Relaxed structures: Pnma NiSi(011) on Pbcm CaNb2O4(011)

2 cells of NiSi(011) on 1 of CaNb2O4(011), with [100] along [100]; the film is strained by +2.0% and −1.2% in the plane and +0.1% along its normal. The learned potential PET-MAD placed the film on the substrate, for up to three pairs of terminations. DFT then relaxed up to 6 Å on each side of the interface, with the rest of the substrate held and the rest of the film rigid, and the same atoms of each slab alone.

The interface (18 Ca, 36 Nb, 40 Ni, 72 O and 40 Si atoms), relaxed in r2SCAN+rVV10:
206
Lattice="5.0485 0 0 0 13.2335 0 0 0 50.4" pbc="T T F"
Nb 4.106 1.458 6.579
O 2.727 2.743 6.907
O 2.933 9.247 6.931
O 0.102 13.082 7.241
O 4.852 6.518 7.356
Ca 4.219 10.898 7.707
Nb 1.803 0.999 7.817
Ca 4.03 4.421 7.857
Nb 3.43 7.769 7.908
O 0.068 2.232 8.308
O 2.456 5.955 8.484
O 4.973 8.839 8.623
O 2.637 12.461 8.578
Nb 4.286 0.411 9.169
Nb 0.741 6.956 9.171
O 2.596 1.554 9.675
O 2.418 8.133 9.677
O 0.065 11.79 9.832
O 4.994 5.129 9.88
Ca 0.961 2.989 10.427
Nb 3.298 6.341 10.463
Ca 0.959 9.71 10.5
Nb 1.765 12.951 10.455
O 0.058 0.911 11.067
O 5.005 7.534 11.053
O 2.461 4.544 11.195
O 2.582 11.137 11.19
Nb 4.25 12.267 11.744
Nb 0.806 5.721 11.787
O 2.592 0.203 12.325
O 2.487 6.858 12.344
O 5.01 3.856 12.464
O 0.039 10.449 12.513
Ca 4.082 1.771 13.095
Nb 3.311 5.041 13.076
Ca 4.082 8.311 13.057
Nb 1.738 11.658 13.076
O 0.039 12.867 13.639
O 5.01 6.226 13.688
O 2.487 3.224 13.808
O 2.592 9.879 13.827
Nb 0.804 4.359 14.365
Nb 4.245 11.056 14.404
O 2.457 5.536 14.942
O 2.561 12.191 14.961
O 5.01 2.548 15.13
O 0.039 9.188 15.081
Ca 0.966 0.41 15.674
Nb 3.311 3.757 15.693
Ca 0.966 7.104 15.712
Nb 1.738 10.373 15.693
O 5.01 4.966 16.256
O 0.039 11.559 16.305
O 2.457 1.978 16.444
O 2.561 8.556 16.425
Nb 0.804 3.154 17.021
Nb 4.245 9.691 16.982
O 2.487 4.289 17.578
O 2.592 10.868 17.559
O 5.01 1.287 17.698
O 0.039 7.88 17.747
Nb 3.311 2.472 18.31
Ca 4.082 5.742 18.291
Nb 1.738 9.089 18.31
Ca 4.082 12.436 18.329
O 5.01 3.657 18.922
O 0.039 10.298 18.873
O 2.487 0.655 19.042
O 2.592 7.31 19.061
Nb 0.804 1.79 19.599
Nb 4.245 8.486 19.638
O 2.457 2.966 20.177
O 2.561 9.621 20.195
O 0.039 6.619 20.316
O 5.01 13.212 20.364
Nb 3.311 1.188 20.927
Ca 0.966 4.534 20.946
Nb 1.738 7.804 20.927
Ca 0.966 11.074 20.909
O 5.01 2.397 21.491
O 0.039 8.989 21.539
O 2.561 5.987 21.659
O 2.457 12.642 21.678
Nb 4.245 7.122 22.216
Nb 0.804 0.585 22.256
O 2.487 1.72 22.813
O 2.592 8.299 22.794
O 5.01 11.951 22.933
O 0.039 5.311 22.981
Ca 4.082 3.173 23.526
Nb 1.738 6.52 23.544
Nb 3.311 13.136 23.544
Ca 4.082 9.867 23.563
O 0.039 7.729 24.108
O 5.01 1.088 24.156
O 2.592 4.741 24.295
O 2.487 11.319 24.276
Nb 0.801 12.439 24.833
Nb 4.245 5.923 24.869
O 2.456 0.378 25.422
O 2.555 7.053 25.427
O 0.045 4.057 25.536
O 4.998 10.62 25.581
Ca 0.982 1.963 26.144
Nb 1.744 5.24 26.152
Ca 0.937 8.479 26.222
Nb 3.297 11.818 26.16
O 5.007 13.031 26.698
O 2.579 3.428 26.85
O 0.039 6.404 26.786
O 2.424 10.071 26.93
Nb 4.247 4.55 27.426
Nb 0.774 11.204 27.488
O 2.618 5.707 28.016
O 2.472 12.3 28.044
O 0.037 2.721 28.108
O 4.872 9.409 28.131
Ca 4.043 0.553 28.645
Nb 1.758 3.921 28.736
Nb 3.31 10.535 28.802
Ca 4.062 7.34 28.891
O 2.56 2.056 29.319
O 2.34 8.708 29.251
O 4.996 11.85 29.315
O 0.094 5.105 29.373
Nb 4.285 3.201 30.048
Si 1.605 8.837 30.742
Si 1.589 2.19 30.768
Si 0.779 12.062 30.802
Si 0.767 5.551 30.97
Ni 2.469 10.827 31.544
Ni 4.986 0.912 31.579
Ni 2.435 4.219 31.614
Ni 5.012 7.558 31.667
Ni 2.382 0.245 31.854
Ni 2.373 6.942 31.915
Ni 0.006 10.163 31.863
Ni 5.003 3.76 32.309
Si 4.077 12.152 32.546
Si 3.35 2.201 32.595
Si 4.009 5.687 32.641
Si 3.353 8.897 32.555
Si 0.869 0.475 33.622
Si 1.54 10.421 33.615
Si 0.879 7.122 33.694
Si 1.651 3.776 33.75
Ni 4.966 2.418 34.442
Ni 4.954 9.063 34.393
Ni 2.512 12.357 34.386
Ni 2.516 5.784 34.458
Ni 2.449 1.845 34.727
Ni 5.03 5.158 34.691
Ni 2.454 8.51 34.723
Ni 5.026 11.801 34.707
Si 4.097 0.511 35.509
Si 3.403 3.817 35.533
Si 4.1 7.143 35.507
Si 3.389 10.458 35.5
Si 0.864 2.178 36.491
Si 1.56 5.484 36.491
Si 0.864 8.794 36.491
Si 1.56 12.101 36.491
Ni 2.517 0.831 37.262
Ni 4.955 4.141 37.263
Ni 2.517 7.447 37.262
Ni 4.955 10.757 37.263
Ni 5.042 0.285 37.606
Ni 2.432 3.591 37.608
Ni 5.042 6.902 37.606
Ni 2.432 10.207 37.608
Si 4.088 2.248 38.378
Si 3.386 5.557 38.379
Si 4.088 8.865 38.378
Si 3.386 12.174 38.379
Si 1.554 0.563 39.339
Si 0.87 3.872 39.34
Si 1.554 7.179 39.339
Si 0.87 10.489 39.34
Ni 2.504 2.515 40.114
Ni 4.969 5.823 40.113
Ni 2.504 9.132 40.114
Ni 4.969 12.44 40.113
Ni 0 1.964 40.438
Ni 2.425 5.271 40.439
Ni 0 8.581 40.438
Ni 2.425 11.888 40.439
Si 3.405 0.61 41.169
Si 4.068 3.919 41.169
Si 3.405 7.226 41.169
Si 4.068 10.535 41.169
Si 1.543 2.111 42.239
Si 0.879 5.422 42.24
Si 1.543 8.728 42.239
Si 0.879 12.039 42.24
Ni 4.933 0.763 42.923
Ni 2.538 4.072 42.924
Ni 4.933 7.38 42.923
Ni 2.538 10.688 42.924
Ni 2.472 0.143 43.162
Ni 5.002 3.453 43.159
Ni 2.472 6.76 43.162
Ni 5.002 10.07 43.159
Si 3.343 2.12 43.87
Si 4.133 5.428 43.874
Si 3.343 8.737 43.87
Si 4.133 12.045 43.874

The strained slab of Pnma NiSi(011) alone (40 Ni and 40 Si atoms), relaxed in r2SCAN+rVV10:
80
Lattice="5.0485 0 0 0 13.2335 0 0 0 25.92" pbc="T T F"
Si 1.602 2.245 6.432
Si 0.809 5.553 6.432
Si 1.602 8.862 6.432
Si 0.81 12.171 6.432
Ni 4.992 0.903 7.21
Ni 2.467 4.211 7.21
Ni 4.993 7.52 7.21
Ni 2.467 10.828 7.21
Ni 2.406 0.277 7.434
Ni 0.005 3.586 7.433
Ni 2.406 6.895 7.432
Ni 0.005 10.203 7.431
Si 3.387 2.237 8.133
Si 4.072 5.546 8.133
Si 3.387 8.854 8.133
Si 4.073 12.162 8.133
Si 0.883 0.434 9.184
Si 1.528 3.743 9.183
Si 0.884 7.051 9.183
Si 1.527 10.36 9.183
Ni 4.948 2.387 9.943
Ni 2.512 5.695 9.943
Ni 4.948 9.004 9.943
Ni 2.512 12.312 9.943
Ni 2.438 1.83 10.266
Ni 5.021 5.138 10.266
Ni 2.438 8.447 10.266
Ni 5.021 11.755 10.267
Si 4.079 0.478 11.036
Si 3.381 3.786 11.037
Si 4.079 7.095 11.036
Si 3.381 10.403 11.037
Si 0.857 2.11 12.018
Si 1.553 5.417 12.019
Si 0.857 8.726 12.018
Si 1.553 12.033 12.019
Ni 2.51 0.763 12.789
Ni 4.948 4.073 12.791
Ni 2.51 7.38 12.789
Ni 4.948 10.689 12.791
Ni 5.035 0.217 13.134
Ni 2.425 3.523 13.136
Ni 5.035 6.834 13.134
Ni 2.425 10.139 13.136
Si 4.081 2.18 13.906
Si 3.379 5.489 13.906
Si 4.081 8.797 13.906
Si 3.379 12.106 13.906
Si 1.547 0.495 14.867
Si 0.863 3.804 14.867
Si 1.547 7.112 14.867
Si 0.863 10.421 14.867
Ni 2.497 2.447 15.641
Ni 4.962 5.756 15.641
Ni 2.497 9.064 15.641
Ni 4.962 12.372 15.641
Ni 5.042 1.896 15.965
Ni 2.418 5.204 15.967
Ni 5.042 8.513 15.965
Ni 2.418 11.82 15.967
Si 3.398 0.542 16.697
Si 4.061 3.851 16.697
Si 3.398 7.159 16.697
Si 4.061 10.468 16.697
Si 1.536 2.044 17.766
Si 0.872 5.354 17.768
Si 1.536 8.66 17.766
Si 0.872 11.971 17.768
Ni 4.926 0.695 18.45
Ni 2.531 4.004 18.451
Ni 4.926 7.312 18.45
Ni 2.531 10.621 18.451
Ni 2.465 0.076 18.69
Ni 4.995 3.386 18.687
Ni 2.465 6.692 18.69
Ni 4.995 10.002 18.687
Si 3.336 2.053 19.397
Si 4.126 5.36 19.402
Si 3.336 8.669 19.397
Si 4.126 11.977 19.402

The interface (18 Ca, 36 Nb, 40 Ni, 72 O and 40 Si atoms), relaxed in r2SCAN+rVV10:
206
Lattice="5.0485 0 0 0 13.2335 0 0 0 50.4" pbc="T T F"
Nb 1.052 8.273 6.61
O 2.551 9.468 6.864
O 2.396 2.607 6.96
O 4.961 6.601 7.079
O 0.094 13.199 7.266
Ca 4.145 11.046 7.578
Ca 3.916 4.113 7.75
Nb 1.603 1.139 7.781
Nb 3.308 7.687 7.802
O 0.011 8.864 8.325
O 2.511 5.844 8.445
O 2.623 12.652 8.362
O 0.068 2.28 8.485
Nb 0.798 6.939 9.033
Nb 4.295 0.459 9.117
O 2.594 1.583 9.604
O 2.465 8.124 9.632
O 0.041 11.792 9.706
O 5.008 5.131 9.766
Nb 1.746 12.972 10.341
Ca 0.986 2.998 10.424
Nb 3.324 6.325 10.362
Ca 0.951 9.709 10.383
O 5.015 7.542 10.92
O 0.053 0.903 11.01
O 2.48 4.555 11.105
O 2.567 11.141 11.06
Nb 4.241 12.262 11.636
Nb 0.813 5.731 11.681
O 2.592 0.203 12.222
O 2.487 6.858 12.241
O 5.01 3.856 12.361
O 0.039 10.449 12.409
Ca 4.082 1.771 12.992
Nb 3.311 5.041 12.973
Ca 4.082 8.311 12.954
Nb 1.738 11.658 12.973
O 0.039 12.867 13.536
O 5.01 6.226 13.585
O 2.487 3.224 13.704
O 2.592 9.879 13.723
Nb 0.804 4.359 14.262
Nb 4.245 11.056 14.301
O 2.457 5.536 14.839
O 2.561 12.191 14.858
O 5.01 2.548 15.027
O 0.039 9.188 14.978
Ca 0.966 0.41 15.571
Nb 3.311 3.757 15.59
Ca 0.966 7.104 15.609
Nb 1.738 10.373 15.59
O 5.01 4.966 16.153
O 0.039 11.559 16.202
O 2.457 1.978 16.34
O 2.561 8.556 16.322
Nb 0.804 3.154 16.918
Nb 4.245 9.691 16.879
O 2.487 4.289 17.475
O 2.592 10.868 17.456
O 5.01 1.287 17.595
O 0.039 7.88 17.644
Nb 3.311 2.472 18.207
Ca 4.082 5.742 18.188
Nb 1.738 9.089 18.207
Ca 4.082 12.436 18.226
O 5.01 3.657 18.819
O 0.039 10.298 18.77
O 2.487 0.655 18.939
O 2.592 7.31 18.958
Nb 0.804 1.79 19.496
Nb 4.245 8.486 19.535
O 2.457 2.966 20.073
O 2.561 9.621 20.092
O 0.039 6.619 20.212
O 5.01 13.212 20.261
Nb 3.311 1.188 20.824
Ca 0.966 4.534 20.843
Nb 1.738 7.804 20.824
Ca 0.966 11.074 20.805
O 5.01 2.397 21.387
O 0.039 8.989 21.436
O 2.561 5.987 21.556
O 2.457 12.642 21.575
Nb 4.245 7.122 22.113
Nb 0.804 0.585 22.152
O 2.487 1.72 22.709
O 2.592 8.299 22.691
O 5.01 11.951 22.829
O 0.039 5.311 22.878
Ca 4.082 3.173 23.422
Nb 1.738 6.52 23.441
Nb 3.311 13.136 23.441
Ca 4.082 9.867 23.46
O 0.039 7.729 24.004
O 5.01 1.088 24.053
O 2.592 4.741 24.192
O 2.487 11.319 24.173
Nb 0.804 12.46 24.725
Nb 4.244 5.906 24.772
O 2.462 0.4 25.301
O 2.562 7.044 25.341
O 0.04 4.038 25.44
O 5.008 10.655 25.487
Ca 0.976 8.514 26.009
Ca 1.011 1.995 26.056
Nb 1.738 5.215 26.072
Nb 3.309 11.86 26.051
O 0.048 6.407 26.645
O 5.015 13.07 26.599
O 2.561 3.418 26.843
O 2.435 10.09 26.781
Nb 4.239 4.509 27.366
Nb 0.802 11.27 27.379
O 2.564 5.664 27.939
O 2.494 12.391 27.919
O 0.149 2.771 28.034
O 4.999 9.399 27.98
Ca 4.131 0.773 28.531
Ca 4.058 7.313 28.478
Nb 3.267 10.552 28.645
Nb 1.676 3.968 28.75
O 4.999 5.239 29.223
O 2.646 2.216 29.311
O 2.429 8.665 29.254
O 4.904 11.73 29.331
Nb 0.735 9.757 29.934
Si 3.315 2.336 30.841
Si 4.251 5.422 30.77
Si 3.391 8.931 30.774
Si 4.259 12.146 30.953
Ni 5.03 7.562 31.516
Ni 5.004 0.972 31.614
Ni 2.499 4.295 31.593
Ni 2.519 10.879 31.564
Ni 2.611 6.91 31.778
Ni 2.619 0.344 31.853
Ni 4.977 3.596 31.892
Ni 5.027 10.378 32.234
Si 0.897 5.624 32.532
Si 1.596 2.283 32.573
Si 1.616 8.836 32.561
Si 0.975 12.339 32.61
Si 4.093 0.554 33.645
Si 3.432 3.841 33.629
Si 4.101 7.152 33.572
Si 3.333 10.441 33.699
Ni 0.024 2.489 34.384
Ni 2.469 5.788 34.354
Ni 0.013 9.091 34.42
Ni 2.466 12.446 34.43
Ni 4.999 11.821 34.65
Ni 2.526 1.935 34.718
Ni 5.001 5.241 34.687
Ni 2.532 8.514 34.693
Si 0.875 0.564 35.484
Si 1.586 3.894 35.483
Si 0.884 7.183 35.479
Si 1.582 10.485 35.502
Si 4.114 2.225 36.467
Si 3.418 5.535 36.467
Si 4.114 8.842 36.467
Si 3.418 12.152 36.467
Ni 2.46 0.881 37.239
Ni 0.023 4.188 37.237
Ni 2.46 7.498 37.239
Ni 0.023 10.805 37.237
Ni 4.987 0.331 37.584
Ni 2.547 3.643 37.582
Ni 4.987 6.948 37.584
Ni 2.547 10.259 37.582
Si 0.892 2.298 38.355
Si 1.593 5.605 38.354
Si 0.892 8.915 38.355
Si 1.593 12.222 38.354
Si 3.424 0.613 39.316
Si 4.108 3.92 39.315
Si 3.424 7.23 39.316
Si 4.108 10.537 39.315
Ni 2.474 2.564 40.089
Ni 0.009 5.872 40.09
Ni 2.474 9.181 40.089
Ni 0.009 12.489 40.09
Ni 4.979 2.012 40.415
Ni 2.554 5.321 40.413
Ni 4.979 8.629 40.415
Ni 2.554 11.938 40.413
Si 1.573 0.659 41.145
Si 0.911 3.967 41.145
Si 1.573 7.276 41.145
Si 0.911 10.584 41.145
Si 3.433 2.163 42.216
Si 4.097 5.469 42.214
Si 3.433 8.78 42.216
Si 4.097 12.086 42.214
Ni 0.043 0.812 42.9
Ni 2.438 4.12 42.898
Ni 0.043 7.429 42.9
Ni 2.438 10.737 42.898
Ni 2.507 0.194 43.135
Ni 5.026 3.501 43.138
Ni 2.507 6.811 43.135
Ni 5.026 10.118 43.138
Si 1.638 2.169 43.85
Si 0.848 5.478 43.845
Si 1.638 8.785 43.85
Si 0.848 12.095 43.845

The interface (18 Ca, 36 Nb, 40 Ni, 72 O and 40 Si atoms), relaxed in r2SCAN+rVV10:
206
Lattice="5.0485 0 0 0 13.2335 0 0 0 51.2" pbc="T T F"
O 2.546 7.026 6.61
Nb 1.136 8.08 7.21
O 4.996 6.479 7.844
O 2.453 9.438 7.752
O 0.028 13.004 7.882
Ca 4.07 10.926 8.38
Nb 1.463 0.903 8.526
Ca 4.182 4.378 8.467
Nb 3.335 7.606 8.459
O 5.025 8.792 8.927
O 0.112 2.355 8.998
O 2.589 12.517 9.14
O 2.52 5.774 9.184
Nb 4.222 0.464 9.726
Nb 0.819 6.921 9.749
O 2.527 1.562 10.232
O 2.486 8.107 10.308
O 0.034 11.787 10.417
O 5.032 5.116 10.49
Ca 0.966 9.692 11.045
Ca 0.973 2.989 11.089
Nb 3.337 6.323 11.069
Nb 1.741 12.951 11.063
O 5.034 7.545 11.621
O 0.029 0.912 11.653
O 2.481 4.543 11.806
O 2.559 11.141 11.767
Nb 4.241 12.265 12.332
Nb 0.822 5.726 12.391
O 2.592 0.203 12.921
O 2.487 6.858 12.94
O 5.01 3.856 13.06
O 0.039 10.449 13.108
Ca 4.082 1.771 13.691
Nb 3.311 5.041 13.672
Ca 4.082 8.311 13.653
Nb 1.738 11.658 13.672
O 0.039 12.867 14.235
O 5.01 6.226 14.284
O 2.487 3.224 14.404
O 2.592 9.879 14.422
Nb 0.804 4.359 14.961
Nb 4.245 11.056 15
O 2.457 5.536 15.538
O 2.561 12.191 15.557
O 5.01 2.548 15.726
O 0.039 9.188 15.677
Ca 0.966 0.41 16.27
Nb 3.311 3.757 16.289
Ca 0.966 7.104 16.308
Nb 1.738 10.373 16.289
O 5.01 4.966 16.852
O 0.039 11.559 16.901
O 2.457 1.978 17.04
O 2.561 8.556 17.021
Nb 0.804 3.154 17.617
Nb 4.245 9.691 17.578
O 2.487 4.289 18.174
O 2.592 10.868 18.155
O 5.01 1.287 18.294
O 0.039 7.88 18.343
Nb 3.311 2.472 18.906
Ca 4.082 5.742 18.887
Nb 1.738 9.089 18.906
Ca 4.082 12.436 18.925
O 5.01 3.657 19.518
O 0.039 10.298 19.469
O 2.487 0.655 19.638
O 2.592 7.31 19.657
Nb 0.804 1.79 20.195
Nb 4.245 8.486 20.234
O 2.457 2.966 20.772
O 2.561 9.621 20.791
O 0.039 6.619 20.911
O 5.01 13.212 20.96
Nb 3.311 1.188 21.523
Ca 0.966 4.534 21.542
Nb 1.738 7.804 21.523
Ca 0.966 11.074 21.504
O 5.01 2.397 22.086
O 0.039 8.989 22.135
O 2.561 5.987 22.255
O 2.457 12.642 22.274
Nb 4.245 7.122 22.812
Nb 0.804 0.585 22.851
O 2.487 1.72 23.408
O 2.592 8.299 23.39
O 5.01 11.951 23.528
O 0.039 5.311 23.577
Ca 4.082 3.173 24.121
Nb 1.738 6.52 24.14
Nb 3.311 13.136 24.14
Ca 4.082 9.867 24.159
O 0.039 7.729 24.703
O 5.01 1.088 24.752
O 2.592 4.741 24.891
O 2.487 11.319 24.872
Nb 0.808 12.468 25.411
Nb 4.239 5.902 25.495
O 2.466 0.412 25.982
O 2.553 7.038 26.051
O 0.025 4.039 26.182
O 5.021 10.655 26.17
Ca 0.961 8.507 26.721
Nb 3.323 11.87 26.711
Ca 1.008 2.006 26.761
Nb 1.728 5.212 26.803
O 5.019 13.087 27.282
O 0.032 6.411 27.386
O 2.449 10.086 27.467
O 2.558 3.396 27.615
Nb 0.811 11.298 28.047
Nb 4.216 4.51 28.145
O 2.518 12.449 28.51
O 2.557 5.688 28.671
O 5.032 9.435 28.735
O 0.18 2.747 28.769
Ca 4.089 0.848 29.224
Ca 4.039 7.365 29.258
Nb 3.321 10.642 29.274
Nb 1.678 3.984 29.515
O 4.974 5.295 29.994
O 4.901 11.848 29.993
O 2.485 8.878 30.146
Nb 0.764 10.027 30.702
O 2.541 11.644 30.904
Si 3.138 2.417 31.415
Si 4.183 5.448 31.522
Si 3.419 8.995 31.65
Si 4.043 12.187 31.695
Ni 2.387 4.336 32.32
Ni 4.976 7.582 32.306
Ni 4.812 1.015 32.359
Ni 2.54 6.934 32.54
Ni 4.825 3.642 32.694
Ni 2.365 10.865 32.697
Ni 2.444 0.468 32.754
Ni 4.868 10.445 33.006
Si 1.462 2.378 33.309
Si 0.817 5.649 33.316
Si 1.504 8.833 33.384
Si 0.776 12.441 33.451
Si 3.987 7.176 34.345
Si 3.97 0.607 34.442
Si 3.293 3.877 34.39
Si 3.258 10.43 34.639
Ni 4.946 2.542 35.195
Ni 2.359 5.821 35.161
Ni 4.969 9.091 35.209
Ni 2.345 12.463 35.221
Ni 2.398 1.968 35.477
Ni 4.885 5.266 35.457
Ni 2.42 8.512 35.533
Ni 4.88 11.863 35.479
Si 0.762 0.61 36.28
Si 1.474 3.922 36.274
Si 0.762 7.184 36.287
Si 1.451 10.504 36.321
Si 3.994 2.242 37.269
Si 3.298 5.551 37.268
Si 3.994 8.858 37.269
Si 3.298 12.168 37.268
Ni 2.34 0.898 38.041
Ni 4.951 4.205 38.039
Ni 2.34 7.514 38.041
Ni 4.951 10.821 38.039
Ni 4.866 0.348 38.386
Ni 2.427 3.659 38.383
Ni 4.866 6.965 38.386
Ni 2.427 10.276 38.383
Si 0.771 2.314 39.156
Si 1.473 5.622 39.155
Si 0.771 8.931 39.156
Si 1.473 12.239 39.155
Si 3.304 0.629 40.117
Si 3.988 3.937 40.117
Si 3.304 7.246 40.117
Si 3.988 10.553 40.117
Ni 2.354 2.581 40.891
Ni 4.937 5.889 40.891
Ni 2.354 9.197 40.891
Ni 4.937 12.506 40.891
Ni 4.858 2.029 41.217
Ni 2.434 5.338 41.215
Ni 4.858 8.645 41.217
Ni 2.434 11.955 41.215
Si 1.453 0.676 41.946
Si 0.79 3.984 41.947
Si 1.453 7.293 41.946
Si 0.79 10.6 41.947
Si 3.313 2.179 43.018
Si 3.977 5.486 43.016
Si 3.313 8.796 43.018
Si 3.977 12.102 43.016
Ni 4.972 0.829 43.701
Ni 2.318 4.137 43.7
Ni 4.972 7.446 43.701
Ni 2.318 10.754 43.7
Ni 2.387 0.211 43.937
Ni 4.906 3.517 43.94
Ni 2.387 6.827 43.937
Ni 4.906 10.134 43.94
Si 0.728 5.494 44.647
Si 0.728 12.111 44.647
Si 1.518 2.185 44.651
Si 1.518 8.802 44.651
